Relaxed structures from a DFT study of an O vacancy near the interface of amorphous SiO2 on amorphous InGaZnO4

They can include metastable forms and reference structures, such as a clean host or a free molecule. Learned potentials proposed many of the starting structures, and made any amorphous part.

A periodic cell (Ga20In20O149Si35Zn20, charge +1, net moment 1 μB), relaxed in r2SCAN:
244
Lattice="11 0 0 0 11 0 0 0 26.3236" pbc="T T T"
Si 9.341 10.092 0.111
O 4.774 10.317 0.054
O 6.948 4.564 0.194
O 7.649 10.016 0.163
O 9.815 0.576 0.341
O 6.744 1.885 0.388
O 4.63 3.793 0.549
O 1.609 7.451 0.478
Zn 8.918 2.165 0.61
O 2.192 2.517 0.702
Zn 0.513 5.793 0.653
Ga 6.29 0.155 0.777
O 2.112 10.43 0.798
In 5.441 5.87 1.053
O 9.626 6.036 1.073
O 6.737 7.498 1.176
O 10.034 9.067 1.179
Ga 0.966 8.736 1.917
Zn 2.994 3.902 2.019
In 8.723 7.586 2.001
In 1.922 1.014 2.203
O 9.072 3.248 2.161
O 1.096 4.736 2.232
O 6.088 10.787 2.525
O 4.304 5.397 2.725
Zn 4.645 9.38 2.741
O 2.713 8.462 2.837
Ga 10.706 3.625 2.894
O 6.027 2.861 3.142
O 10.965 7.503 3.104
O 0.761 10.272 3.139
O 0.46 2.02 3.324
O 3.535 10.937 3.324
O 3.163 2.54 3.448
Zn 7.888 2.501 3.487
Ga 5.59 4.515 3.825
Zn 3.67 7.005 3.776
O 8.192 8.564 3.753
O 7.045 5.647 3.935
Zn 7.428 10.301 3.922
In 5.059 1.223 4.021
Zn 0.797 5.928 3.95
O 8.583 0.843 4.243
Ga 2.263 9.865 4.171
O 5.153 8.216 4.26
O 10.372 4.537 4.524
In 10.665 0.621 4.683
Zn 6.848 7.408 4.911
In 9.992 8.196 4.856
O 2.429 6.148 4.958
Ga 2.589 2.233 5.185
O 6.162 10.903 5.306
O 1.79 0.582 5.405
In 8.413 4.951 5.425
O 4.793 4.594 5.479
O 7.295 3.154 5.583
O 2.705 9.016 5.713
O 10.698 9.844 5.801
O 4.29 1.913 5.939
O 8.626 6.969 5.932
Zn 5.026 9.315 5.972
O 0.22 6.989 6.139
O 10.115 1.877 6.328
O 1.894 3.568 6.299
Ga 3.18 4.994 6.301
In 7.929 1.246 6.378
Zn 10.895 3.667 6.356
Ga 1.925 7.539 6.525
Ga 5.658 3.506 6.76
O 6.217 7.929 6.923
O 9.465 4.757 7.334
In 2.031 10.502 7.255
O 8.23 10.462 7.385
O 3.049 6.399 7.46
Ga 10.016 6.625 7.545
O 4.272 10.16 7.589
Ga 4.554 0.976 7.668
O 6.175 1.838 7.667
O 6.624 4.898 7.686
Zn 10.083 9.826 7.662
Ga 7.546 8.817 7.832
O 4.031 3.911 7.925
O 1.603 8.622 8.18
O 2.802 1.267 8.268
Zn 10.39 1.663 8.337
Zn 5.681 6.605 8.351
O 9.232 8.13 8.352
O 0.365 0.015 8.47
O 8.512 2.179 8.528
Ga 2.418 3.047 8.46
Ga 7.997 4.008 8.619
O 0.581 3.246 8.748
O 0.365 6.155 8.822
In 2.301 6.945 9.406
Ga 6.87 1.447 9.509
O 4.367 7.635 9.492
O 6.848 9.127 9.532
O 5.096 0.703 9.741
Ga 10.804 4.649 9.688
In 4.777 9.613 9.72
Zn 4.863 4.115 9.827
Zn 0.948 9.629 9.934
O 6.652 3.302 9.967
O 8.964 4.872 9.975
O 3.142 3.059 10.273
O 6.317 6.153 10.404
O 3.529 5.568 10.593
O 2.851 10.107 10.723
In 8.404 9.42 10.833
O 10.284 10.248 10.763
In 3.158 1.123 10.889
O 7.748 0.694 11.016
O 1.384 8.012 11.077
Ga 7.935 5.855 11.21
O 0.62 4.955 11.324
Ga 4.807 6.778 11.285
O 9.821 2.558 11.391
Zn 2.471 4.277 11.606
O 8.989 7.301 11.649
Ga 10.485 0.854 11.653
In 7.793 2.787 11.814
O 1.233 1.434 11.875
O 4.753 8.532 12.047
In 0.156 6.882 12.309
O 5.728 2.499 12.367
Zn 10.806 3.742 12.623
O 7.551 4.726 12.623
In 2.685 8.987 12.665
O 7.525 9.373 12.745
O 3.614 1.05 12.996
O 4.607 5.842 13.085
Zn 7.863 0.257 13.249
O 9.902 0.029 13.301
O 2.18 7.001 13.395
Si 5.1 1.503 13.526
O 2.49 4.318 13.514
Ga 5.739 9.194 13.533
O 10.256 5.439 13.569
Zn 8.5 7.893 13.562
O 5.931 0.101 13.677
O 10.416 8.373 13.673
In 5.866 4.202 13.844
O 1.329 10.218 13.836
In 1.736 1.446 13.931
O 8.232 2.085 13.924
Si 3.132 5.768 13.852
Si 10.753 9.884 14.111
O 10.905 2.581 14.155
O 6.598 7.834 14.544
O 4.035 9.207 14.543
O 5.108 2.478 14.791
Si 9.463 2.492 14.913
Si 9.745 5.414 15.089
O 8.605 6.582 15.297
O 9.126 3.984 15.485
O 6.274 5.265 15.519
O 3.453 5.908 15.476
Si 6.972 6.672 15.606
O 10.251 10.014 15.663
O 2.147 1.755 15.86
O 10.988 5.78 16.053
Si 4.043 9.555 16.125
O 9.646 1.522 16.195
O 5.333 10.486 16.398
O 7.841 10.729 16.628
O 2.747 10.315 16.71
Si 9.438 10.993 16.657
O 4.207 3.738 16.835
Si 3.484 5.14 16.854
Si 2.468 0.876 17.132
O 6.719 7.187 17.146
O 4.253 8.214 17.058
Si 6.449 0.195 17.298
O 6.247 1.812 17.374
Si 0.497 5.611 17.548
O 2.045 5.1 17.554
Si 4.87 2.58 17.753
Si 5.349 7.442 17.924
O 3.761 1.441 17.97
O 1.284 0.935 18.221
O 4.498 5.918 18.179
O 9.955 10.752 18.171
O 0.45 7.059 18.271
O 10.583 4.569 18.375
O 6.359 10.64 18.827
Si 10.922 0.731 19.02
O 5.167 3.458 19.131
O 10.089 2.105 19.213
O 5.747 8.106 19.338
Si 4.561 4.863 19.595
Si 10.426 3.601 19.653
Si 0.952 7.448 19.741
O 2.498 7.968 19.682
Si 5.775 9.645 19.931
O 3.085 4.749 20.172
O 4.223 9.899 20.312
O 0.033 8.586 20.405
O 0.279 0.17 20.489
O 0.811 3.555 20.499
O 9.231 4.156 20.623
O 5.442 5.61 20.69
O 0.9 6.146 20.703
Si 3.233 8.767 20.898
Si 1.703 4.784 21.014
Si 0.545 9.828 21.322
O 6.605 9.829 21.299
O 2.096 9.556 21.72
O 4.008 7.641 21.79
Si 5.047 6.429 22.055
Si 8.965 4.064 22.198
O 7.658 3.056 22.43
O 6.461 7.008 22.51
O 1.976 4.712 22.587
O 10.773 9.912 22.712
O 8.858 8.104 22.827
Si 6.724 10.348 22.828
O 8.568 5.471 22.876
O 6.114 0.915 22.951
O 10.248 3.487 22.966
O 4.437 5.385 23.15
O 8.293 10.65 23.129
Si 7.879 6.898 23.242
Si 6.661 2.317 23.382
Si 9.414 9.512 23.432
Si 2.978 5.007 23.818
O 6.046 9.402 23.894
O 5.969 3.055 24.57
Si 10.576 3.44 24.573
O 2.495 6.325 24.636
O 3.005 3.631 24.682
O 0.74 2.351 24.809
O 7.646 6.878 24.846
O 9.688 9.405 24.998
O 2.996 0.899 25.097
O 2.88 9.066 25.062
O 9.083 3.139 25.221
O 10.896 4.904 25.219
Si 2.26 2.347 25.415
Si 2.814 7.546 25.682
In 6.224 8.459 25.701
In 8.744 5.269 25.765
Si 3.171 10.459 25.896
Si 6 3.268 26.249
O 4.368 7.266 26.174

A periodic cell (Ga20In20O149Si35Zn20, charge +2), relaxed in r2SCAN:
244
Lattice="11 0 0 0 11 0 0 0 26.3236" pbc="T T T"
Si 9.34 10.079 0.119
O 4.773 10.282 0.082
O 6.958 4.544 0.19
O 7.646 9.985 0.187
O 9.799 0.562 0.372
O 6.736 1.866 0.405
O 1.615 7.428 0.499
Zn 8.915 2.158 0.628
O 4.642 3.791 0.554
O 2.214 2.497 0.718
Zn 0.504 5.778 0.658
Ga 6.29 0.134 0.788
O 2.109 10.402 0.813
In 5.449 5.838 1.047
O 9.61 6.024 1.064
O 6.731 7.471 1.185
O 10.041 9.05 1.18
Ga 0.977 8.722 1.917
Zn 2.99 3.887 2.031
In 8.722 7.579 1.984
In 1.919 0.996 2.209
O 9.063 3.234 2.185
O 1.087 4.718 2.238
O 6.081 10.769 2.536
O 4.314 5.386 2.724
O 2.727 8.45 2.847
Zn 4.637 9.372 2.758
Ga 10.702 3.607 2.906
O 6.016 2.836 3.149
O 10.969 7.484 3.101
O 0.761 10.25 3.147
O 0.453 1.998 3.321
O 3.529 10.929 3.336
O 3.154 2.529 3.461
Zn 7.879 2.486 3.505
O 8.192 8.552 3.729
Ga 5.582 4.489 3.832
Zn 3.671 6.989 3.791
O 7.037 5.62 3.932
Zn 7.425 10.284 3.928
In 5.054 1.204 4.037
Zn 0.791 5.911 3.964
Ga 2.259 9.854 4.183
O 8.576 0.826 4.255
O 5.158 8.197 4.268
O 10.365 4.521 4.53
In 10.662 0.608 4.686
In 9.988 8.18 4.843
Zn 6.85 7.39 4.908
O 2.43 6.123 4.956
Ga 2.585 2.213 5.199
O 6.159 10.878 5.308
O 1.783 0.56 5.412
In 8.404 4.932 5.429
O 4.787 4.574 5.482
O 7.295 3.136 5.573
O 2.697 8.997 5.717
O 10.661 9.832 5.793
O 4.286 1.893 5.944
O 8.616 6.951 5.891
Zn 5.029 9.294 5.989
O 0.217 6.975 6.123
O 10.12 1.864 6.328
O 1.889 3.554 6.297
Ga 3.176 4.978 6.31
In 7.94 1.239 6.392
Zn 10.894 3.655 6.373
Ga 1.917 7.525 6.534
Ga 5.65 3.493 6.769
O 6.224 7.917 6.936
O 9.463 4.753 7.321
In 2.031 10.485 7.269
O 8.215 10.463 7.417
O 3.041 6.386 7.462
Ga 10.025 6.607 7.539
O 4.263 10.142 7.593
Ga 4.548 0.959 7.686
O 6.171 1.825 7.656
O 6.628 4.888 7.673
Zn 10.075 9.813 7.665
O 4.026 3.898 7.928
Ga 7.542 8.809 7.858
O 1.586 8.607 8.178
O 2.789 1.258 8.256
Zn 10.388 1.65 8.347
O 9.233 8.109 8.313
Zn 5.69 6.597 8.373
O 8.513 2.184 8.506
Ga 2.414 3.035 8.471
O 0.356 10.998 8.469
Ga 7.988 4.004 8.628
O 0.575 3.239 8.744
O 0.372 6.136 8.808
In 2.296 6.938 9.414
Ga 6.862 1.441 9.488
O 4.361 7.625 9.496
O 6.845 9.092 9.559
O 5.08 0.693 9.722
Ga 10.799 4.644 9.693
In 4.774 9.6 9.743
Zn 4.858 4.103 9.848
O 6.647 3.289 9.96
O 8.961 4.882 9.961
Zn 0.929 9.619 9.951
O 3.134 3.045 10.276
O 6.3 6.122 10.405
O 3.516 5.555 10.592
O 2.842 10.097 10.727
O 10.271 10.254 10.774
In 3.148 1.112 10.905
In 8.364 9.487 10.884
O 7.724 0.676 10.969
O 1.373 8.002 11.078
Ga 7.927 5.84 11.219
O 0.603 4.947 11.328
Ga 4.797 6.762 11.296
O 9.8 2.543 11.401
Zn 2.454 4.267 11.608
Ga 10.482 0.849 11.681
O 8.963 7.296 11.664
In 7.771 2.73 11.83
O 1.227 1.435 11.885
O 4.753 8.527 12.047
In 0.142 6.878 12.319
O 5.711 2.471 12.358
Zn 10.775 3.743 12.632
O 7.545 4.687 12.611
In 2.679 8.977 12.682
O 7.53 9.391 12.802
O 3.604 1.025 13.002
O 4.598 5.827 13.081
O 9.897 0.02 13.324
Zn 7.87 0.226 13.441
O 2.177 6.987 13.391
Si 5.087 1.49 13.531
O 2.482 4.303 13.512
O 10.247 5.437 13.581
Zn 8.493 7.874 13.574
Ga 5.724 9.181 13.553
O 5.917 0.091 13.707
O 10.413 8.366 13.683
In 5.863 4.191 13.847
O 1.326 10.213 13.839
In 1.731 1.451 13.945
Si 3.124 5.751 13.856
O 8.224 2.077 13.959
Si 10.754 9.873 14.131
O 10.894 2.576 14.159
O 6.579 7.803 14.534
O 4.023 9.192 14.55
O 5.094 2.477 14.784
Si 9.464 2.493 14.939
Si 9.741 5.415 15.106
O 8.595 6.581 15.305
O 9.125 3.985 15.503
O 6.275 5.244 15.523
O 3.449 5.883 15.476
Si 6.96 6.657 15.611
O 10.251 10.008 15.681
O 2.143 1.753 15.87
O 10.982 5.783 16.068
Si 4.026 9.539 16.137
O 9.655 1.517 16.213
O 5.327 10.455 16.413
O 7.835 10.732 16.611
O 2.732 10.308 16.712
Si 9.435 10.988 16.675
O 4.202 3.718 16.844
Si 3.475 5.118 16.859
Si 2.454 0.867 17.142
O 6.697 7.181 17.143
O 4.225 8.194 17.063
Si 6.443 0.176 17.305
O 6.231 1.791 17.381
O 2.037 5.079 17.557
Si 0.493 5.602 17.564
Si 4.857 2.562 17.77
Si 5.329 7.426 17.927
O 3.745 1.425 17.986
O 1.259 0.928 18.219
O 4.488 5.9 18.183
O 9.931 10.748 18.194
O 0.456 7.047 18.289
O 10.574 4.563 18.391
O 6.371 10.616 18.834
Si 10.908 0.727 19.037
O 5.155 3.442 19.145
O 10.075 2.102 19.238
O 5.731 8.088 19.341
Si 4.551 4.85 19.602
Si 10.418 3.599 19.672
O 2.501 7.954 19.703
Si 0.954 7.438 19.76
Si 5.773 9.626 19.935
O 3.077 4.742 20.186
O 4.224 9.89 20.323
O 0.035 8.581 20.418
O 0.28 0.166 20.502
O 0.802 3.548 20.517
O 9.23 4.163 20.652
O 5.436 5.597 20.696
O 0.897 6.14 20.729
Si 3.234 8.759 20.913
Si 1.698 4.775 21.029
Si 0.548 9.823 21.332
O 6.601 9.794 21.309
O 2.098 9.55 21.735
O 4.012 7.636 21.811
Si 5.046 6.416 22.06
Si 8.967 4.047 22.224
O 7.66 3.034 22.446
O 6.466 6.984 22.517
O 1.975 4.694 22.604
O 10.77 9.906 22.722
O 8.864 8.081 22.845
Si 6.715 10.323 22.832
O 6.099 0.889 22.947
O 8.566 5.438 22.947
O 10.249 3.462 22.99
O 8.282 10.63 23.139
O 4.441 5.372 23.162
Si 7.876 6.885 23.257
Si 6.645 2.292 23.371
Si 9.413 9.499 23.436
Si 2.984 4.984 23.826
O 6.04 9.386 23.912
O 5.969 3.021 24.576
Si 10.584 3.421 24.592
O 3.017 3.605 24.692
O 2.503 6.29 24.668
O 0.746 2.333 24.841
O 7.633 6.878 24.865
O 9.684 9.401 25.006
O 3.005 0.874 25.121
O 2.885 9.038 25.08
O 9.092 3.128 25.249
O 10.899 4.891 25.233
Si 2.272 2.326 25.428
In 8.746 5.258 25.742
Si 2.819 7.519 25.698
In 6.222 8.441 25.708
Si 3.172 10.431 25.911
Si 6.005 3.249 26.247
O 4.375 7.246 26.194

A periodic cell (Ga20In20O149Si35Zn20, charge +1, net moment 1 μB), relaxed in r2SCAN:
244
Lattice="11 0 0 0 11 0 0 0 26.3236" pbc="T T T"
O 4.778 10.306 0.024
Si 9.363 10.184 0.109
O 7.683 9.985 0.233
O 7.009 4.515 0.333
O 9.799 0.68 0.368
O 4.658 3.742 0.405
O 6.809 1.879 0.516
O 1.617 7.51 0.508
O 2.045 2.496 0.631
Ga 6.316 0.147 0.785
Zn 8.96 2.28 0.761
O 2.113 10.395 0.804
O 9.614 6.284 0.873
In 5.388 5.803 0.955
O 6.575 7.533 1.17
O 10.078 9.173 1.187
Zn 0.439 6.17 1.352
In 8.568 7.776 1.813
Zn 2.98 3.864 1.948
Ga 1.083 8.865 1.861
In 1.935 1.029 2.198
O 9.064 3.351 2.31
O 1.125 4.705 2.379
O 6.101 10.747 2.53
O 4.299 5.356 2.672
Zn 4.689 9.351 2.745
O 2.81 8.482 2.829
Ga 10.732 3.599 3.002
O 0.151 7.439 3.027
O 6.016 2.835 3.163
O 0.812 10.268 3.155
O 0.446 1.969 3.332
O 3.559 10.95 3.307
O 3.139 2.536 3.417
Zn 7.873 2.504 3.56
Zn 3.718 6.987 3.745
O 8.225 8.557 3.69
Ga 5.577 4.502 3.801
Zn 7.45 10.286 3.931
In 5.084 1.19 4.032
O 7.036 5.613 3.965
Zn 0.834 5.875 4.192
Ga 2.32 9.871 4.182
O 8.598 0.826 4.254
O 5.198 8.194 4.283
O 10.408 4.502 4.628
In 10.676 0.587 4.703
In 10.045 8.145 4.724
Zn 6.89 7.386 4.902
O 2.542 6.153 5
Ga 2.6 2.22 5.173
O 6.195 10.877 5.322
O 1.803 0.561 5.412
In 8.415 4.924 5.436
O 4.81 4.539 5.472
O 7.325 3.113 5.597
O 2.744 9.013 5.719
O 10.674 9.78 5.751
O 4.292 1.873 5.929
O 8.693 6.955 5.858
Zn 5.065 9.282 5.993
O 0.287 6.964 6.073
O 1.917 3.556 6.298
Ga 3.234 4.965 6.342
In 7.951 1.206 6.397
O 10.133 1.821 6.36
Zn 10.905 3.61 6.456
Ga 1.992 7.522 6.53
Ga 5.689 3.477 6.755
O 6.264 7.9 6.941
O 9.463 4.755 7.344
In 2.051 10.478 7.265
O 3.103 6.382 7.491
Ga 10.05 6.612 7.482
O 8.246 10.455 7.453
Zn 10.104 9.773 7.618
O 4.293 10.134 7.601
Ga 4.554 0.954 7.672
O 6.179 1.81 7.659
O 6.636 4.881 7.677
O 4.047 3.874 7.926
Ga 7.572 8.795 7.87
O 1.615 8.592 8.163
O 2.799 1.243 8.261
O 9.265 8.089 8.309
Zn 10.376 1.604 8.381
Zn 5.69 6.594 8.367
O 8.517 2.18 8.526
Ga 2.42 3.022 8.455
O 0.364 10.963 8.469
Ga 7.999 4.004 8.636
O 0.571 3.227 8.718
O 0.399 6.127 8.763
In 2.311 6.929 9.415
Ga 6.865 1.437 9.488
O 4.374 7.627 9.513
O 6.861 9.078 9.567
O 5.083 0.693 9.735
Ga 10.807 4.653 9.659
In 4.79 9.602 9.741
Zn 4.864 4.096 9.836
Zn 0.937 9.611 9.943
O 6.65 3.284 9.967
O 8.976 4.862 9.983
O 3.129 3.037 10.267
O 6.32 6.122 10.409
O 3.537 5.545 10.591
O 2.848 10.09 10.733
O 10.29 10.242 10.801
In 3.156 1.106 10.906
In 8.372 9.5 10.887
O 7.723 0.667 10.972
O 1.378 7.994 11.071
Ga 7.94 5.832 11.225
O 0.618 4.945 11.299
Ga 4.815 6.759 11.292
O 9.809 2.515 11.404
Zn 2.463 4.262 11.599
Ga 10.502 0.833 11.706
O 8.976 7.292 11.668
In 7.781 2.717 11.826
O 1.241 1.435 11.905
O 4.764 8.52 12.056
In 0.144 6.872 12.306
O 5.719 2.453 12.363
Zn 10.798 3.725 12.598
O 7.549 4.672 12.612
In 2.689 8.967 12.676
O 7.543 9.389 12.813
O 3.608 1.01 13.012
O 4.607 5.818 13.077
O 9.913 0.009 13.352
O 2.183 6.974 13.386
Zn 7.881 0.212 13.472
Si 5.091 1.474 13.534
O 2.491 4.291 13.507
O 10.242 5.415 13.541
Zn 8.507 7.871 13.569
Ga 5.731 9.169 13.559
O 5.922 0.079 13.715
O 10.43 8.353 13.698
In 5.861 4.176 13.833
O 1.343 10.2 13.848
Si 3.134 5.741 13.85
In 1.745 1.443 13.967
O 8.237 2.065 13.958
O 10.91 2.58 14.148
Si 10.775 9.859 14.149
O 6.583 7.782 14.526
O 4.023 9.174 14.554
O 5.085 2.466 14.783
Si 9.483 2.487 14.929
Si 9.751 5.398 15.069
O 8.609 6.564 15.28
O 9.132 3.976 15.488
O 6.29 5.217 15.511
O 3.47 5.871 15.468
Si 6.974 6.631 15.594
O 10.284 9.999 15.704
O 2.067 1.697 15.92
O 0.012 5.758 16.005
Si 4.032 9.517 16.142
O 9.686 1.517 16.205
O 5.326 10.447 16.392
O 7.844 10.749 16.532
O 2.737 10.269 16.737
Si 9.445 10.992 16.667
O 4.181 3.691 16.835
Si 3.491 5.109 16.854
O 6.728 7.149 17.127
O 4.261 8.17 17.056
Si 2.428 0.819 17.187
Si 6.458 0.166 17.265
O 6.218 1.774 17.358
O 2.045 5.093 17.538
Si 0.498 5.599 17.512
Si 4.845 2.538 17.762
Si 5.363 7.395 17.918
O 3.731 1.405 17.99
O 4.514 5.873 18.168
O 0.438 7.06 18.203
O 9.887 10.764 18.202
O 1.256 0.843 18.299
O 10.581 4.555 18.332
O 6.441 10.575 18.775
Si 10.862 0.723 19.075
O 5.163 3.419 19.126
O 10.054 2.12 19.228
O 5.787 8.053 19.322
Si 10.41 3.625 19.64
Si 4.555 4.817 19.599
O 2.513 7.904 19.624
Si 0.955 7.434 19.673
Si 5.791 9.612 19.875
O 3.064 4.715 20.131
O 4.216 9.864 20.131
O 0.062 8.594 20.33
O 0.803 3.531 20.467
O 0.156 0.165 20.566
O 9.277 4.274 20.621
O 0.87 6.125 20.617
O 5.404 5.567 20.709
Si 3.259 8.752 20.799
Si 1.681 4.777 20.96
Si 0.568 9.796 21.302
O 6.518 9.813 21.278
O 2.148 9.593 21.596
O 4.031 7.66 21.742
Si 5.019 6.41 22.059
Si 8.909 4.049 22.169
O 7.62 3.081 22.298
O 1.921 4.757 22.534
O 6.468 6.951 22.478
O 10.925 9.7 22.757
Si 6.825 10.331 22.783
O 8.441 10.441 22.823
O 10.174 3.434 22.982
O 8.561 5.399 23.024
O 8.974 7.929 22.95
O 6.388 0.875 23.09
O 4.35 5.433 23.19
Si 7.844 6.844 23.277
Si 9.501 9.4 23.407
Si 7.261 2.14 23.573
Si 2.882 4.982 23.801
O 6.205 9.338 23.858
O 8.716 1.75 24.263
Si 10.12 2.627 24.394
O 6.333 3.016 24.595
O 2.785 3.577 24.624
O 0.598 2.02 24.673
O 2.34 6.263 24.665
O 7.505 6.856 24.872
O 2.865 9.033 25.047
O 9.692 9.518 24.989
O 2.941 0.852 25.092
Si 2.093 2.255 25.339
O 9.769 3.597 25.668
In 8.659 5.32 25.737
Si 2.758 7.503 25.653
In 6.122 8.477 25.669
Si 3.162 10.427 25.875
O 4.32 7.191 26.078
Si 6.091 3.22 26.202

A periodic cell (Ga20In20O149Si35Zn20), relaxed in r2SCAN:
244
Lattice="11 0 0 0 11 0 0 0 26.3236" pbc="T T T"
Si 9.275 10.123 0.096
O 4.717 10.325 0.063
O 7.584 10.005 0.169
O 6.66 1.934 0.261
O 9.701 0.598 0.441
O 4.614 3.797 0.467
O 1.53 7.525 0.546
Zn 8.773 2.199 0.587
Zn 0.434 5.825 0.604
Ga 6.243 0.215 0.695
O 2.154 2.538 0.738
O 2.068 10.471 0.815
In 5.395 5.815 0.874
O 9.524 6.055 0.998
O 6.643 7.482 1.112
O 9.971 9.08 1.158
In 8.615 7.61 1.9
Ga 0.899 8.768 1.909
Zn 2.986 3.92 1.97
In 1.887 1.043 2.209
O 9.016 3.269 2.173
O 1.046 4.767 2.198
O 6.053 10.849 2.467
O 4.304 5.428 2.641
Zn 4.62 9.421 2.691
O 2.707 8.497 2.829
Ga 10.664 3.647 2.855
O 5.997 2.882 3.135
O 10.941 7.516 3.084
O 0.725 10.281 3.145
O 0.428 2.053 3.321
O 3.508 10.966 3.32
O 3.132 2.574 3.437
Zn 7.853 2.524 3.489
Zn 3.66 7.021 3.719
O 8.15 8.586 3.674
Ga 5.554 4.548 3.767
Zn 7.397 10.331 3.845
O 7.014 5.665 3.909
Zn 0.787 5.944 3.906
In 5.034 1.247 3.993
O 8.553 0.858 4.236
O 5.133 8.25 4.237
Ga 2.248 9.875 4.151
O 10.345 4.563 4.494
In 10.64 0.641 4.659
In 9.951 8.214 4.794
O 2.42 6.169 4.917
Zn 6.827 7.438 4.87
Ga 2.562 2.245 5.172
O 6.152 10.915 5.261
O 1.756 0.593 5.386
O 4.768 4.615 5.435
In 8.387 4.974 5.388
O 7.287 3.174 5.558
O 2.649 9.04 5.705
O 10.577 9.872 5.773
O 4.269 1.929 5.907
O 8.589 6.994 5.855
Zn 5.032 9.339 5.956
O 0.195 7.028 6.098
O 10.114 1.894 6.306
O 1.866 3.596 6.261
Zn 10.871 3.689 6.315
Ga 3.157 5.014 6.269
In 7.928 1.263 6.356
Ga 1.897 7.556 6.511
Ga 5.629 3.527 6.719
O 6.211 7.959 6.932
In 1.995 10.513 7.248
O 9.455 4.799 7.283
O 3.021 6.416 7.433
Ga 10.013 6.646 7.508
O 8.163 10.521 7.466
O 6.142 1.851 7.603
O 6.602 4.926 7.643
Zn 10.037 9.856 7.649
O 4.252 10.163 7.562
Ga 4.516 0.983 7.654
O 4.01 3.933 7.894
Ga 7.519 8.842 7.877
O 2.754 1.29 8.178
O 1.582 8.641 8.182
Zn 10.375 1.689 8.334
O 9.221 8.143 8.284
O 8.499 2.238 8.44
Ga 2.408 3.057 8.45
Zn 5.67 6.615 8.354
O 0.325 0.021 8.461
Ga 7.966 4.043 8.595
O 0.572 3.273 8.744
O 0.369 6.176 8.78
Ga 6.834 1.475 9.397
In 2.298 6.974 9.397
O 4.367 7.632 9.485
O 6.848 9.088 9.594
O 5.045 0.722 9.675
Ga 10.784 4.691 9.66
In 4.767 9.617 9.724
Zn 4.853 4.118 9.835
O 6.635 3.306 9.92
O 8.95 4.912 9.918
Zn 0.947 9.653 9.981
O 3.148 3.042 10.242
O 6.284 6.093 10.423
O 3.481 5.568 10.578
O 2.861 10.125 10.732
O 7.689 0.7 10.834
O 10.328 10.327 10.841
In 8.373 9.631 10.89
In 3.167 1.133 10.977
O 1.411 8.004 11.102
Ga 7.934 5.845 11.215
O 0.541 4.976 11.326
Ga 4.786 6.729 11.317
O 9.783 2.527 11.409
Zn 2.371 4.269 11.525
O 8.978 7.292 11.661
Ga 10.59 0.902 11.802
In 7.75 2.657 11.803
O 1.288 1.602 11.956
O 4.773 8.494 12.041
O 5.726 2.506 12.355
In 0.161 6.903 12.356
Zn 10.578 3.841 12.617
O 7.636 4.641 12.582
In 2.713 8.924 12.73
O 7.588 9.477 12.816
O 3.618 1.113 13.061
O 4.59 5.706 13.07
O 9.935 0.064 13.383
O 2.215 6.852 13.421
Si 5.122 1.538 13.546
O 2.466 4.154 13.451
Zn 8.526 7.896 13.541
Ga 5.773 9.195 13.522
O 5.943 0.132 13.656
Zn 7.92 0.207 13.717
O 10.274 5.503 13.666
O 10.42 8.398 13.678
O 1.382 10.17 13.743
In 5.987 4.218 13.9
Si 3.144 5.598 13.901
In 1.91 2.025 13.99
O 8.226 2.106 14
O 10.868 2.687 14.145
Si 10.844 9.897 14.118
O 6.671 7.761 14.406
O 4.094 9.206 14.506
O 5.115 2.539 14.791
Si 9.47 2.554 14.969
Si 9.784 5.455 15.207
O 8.684 6.655 15.421
O 9.094 4.032 15.531
O 6.386 5.301 15.537
O 3.485 5.554 15.486
Si 7.029 6.733 15.628
O 10.364 10.04 15.676
O 2.129 2.009 15.973
Si 4.06 9.69 16.071
O 9.716 1.557 16.215
O 0.053 5.662 16.173
O 5.362 10.626 16.264
O 7.879 10.776 16.414
O 2.734 10.497 16.489
Si 9.485 0.01 16.619
Si 3.647 5.06 17.028
Si 2.461 0.977 17.137
O 6.671 7.4 17.053
O 4.251 8.469 17.096
Si 6.511 0.167 17.237
O 4.489 3.715 17.199
O 6.316 1.752 17.485
O 2.14 4.85 17.606
Si 0.623 5.399 17.652
Si 5.274 7.492 17.874
O 3.76 1.377 18.041
O 4.45 6.117 17.963
Si 4.963 2.459 18.067
O 9.871 10.728 18.148
O 1.235 0.886 18.19
O 0.596 6.846 18.392
O 10.663 4.367 18.457
O 6.489 10.456 18.692
Si 10.919 0.582 19.045
O 5.738 8.037 19.34
O 10.123 1.94 19.438
O 5.311 2.897 19.6
O 2.625 8.145 19.574
Si 10.419 3.48 19.786
Si 1.317 7.208 19.777
Si 5.891 9.569 19.894
O 4.375 9.955 20.346
O 0.291 10.724 20.347
O 1.84 5.825 20.429
O 0.747 3.463 20.694
O 9.21 4.117 20.683
O 0.309 8.065 20.726
O 5.241 5.199 20.948
Si 3.363 8.813 20.862
Si 4.87 3.592 20.991
O 3.25 3.567 21.081
Si 1.897 4.427 21.223
O 6.759 9.756 21.235
Si 0.643 9.534 21.365
O 4.057 7.604 21.706
O 2.22 9.532 21.755
Si 4.977 6.332 22.075
Si 8.871 4.006 22.262
O 7.582 3.081 22.502
O 6.427 6.911 22.458
O 6.042 0.915 22.673
O 10.815 9.78 22.709
Si 6.741 10.442 22.726
Si 6.07 2.535 22.794
O 1.731 4.84 22.776
O 8.817 8.109 22.807
O 10.182 3.448 23.018
O 8.582 5.464 22.982
O 8.323 10.689 23.062
Si 7.836 6.905 23.204
O 4.279 5.525 23.331
Si 9.392 9.525 23.388
O 6.069 9.489 23.831
Si 2.821 5.089 23.931
O 5.686 2.943 24.347
Si 10.55 3.453 24.599
O 2.897 3.695 24.764
O 2.329 6.37 24.791
O 7.587 6.969 24.816
O 0.686 2.337 24.867
O 9.644 9.477 24.976
O 2.962 0.944 25.126
O 2.794 9.114 25.083
O 10.897 4.937 25.205
O 9.1 3.203 25.317
Si 2.205 2.377 25.444
In 8.696 5.305 25.627
In 6.18 8.5 25.608
Si 2.732 7.616 25.74
Si 5.888 3.253 25.933
Si 3.12 10.501 25.903
O 6.83 4.585 26.169
O 4.296 7.333 26.186
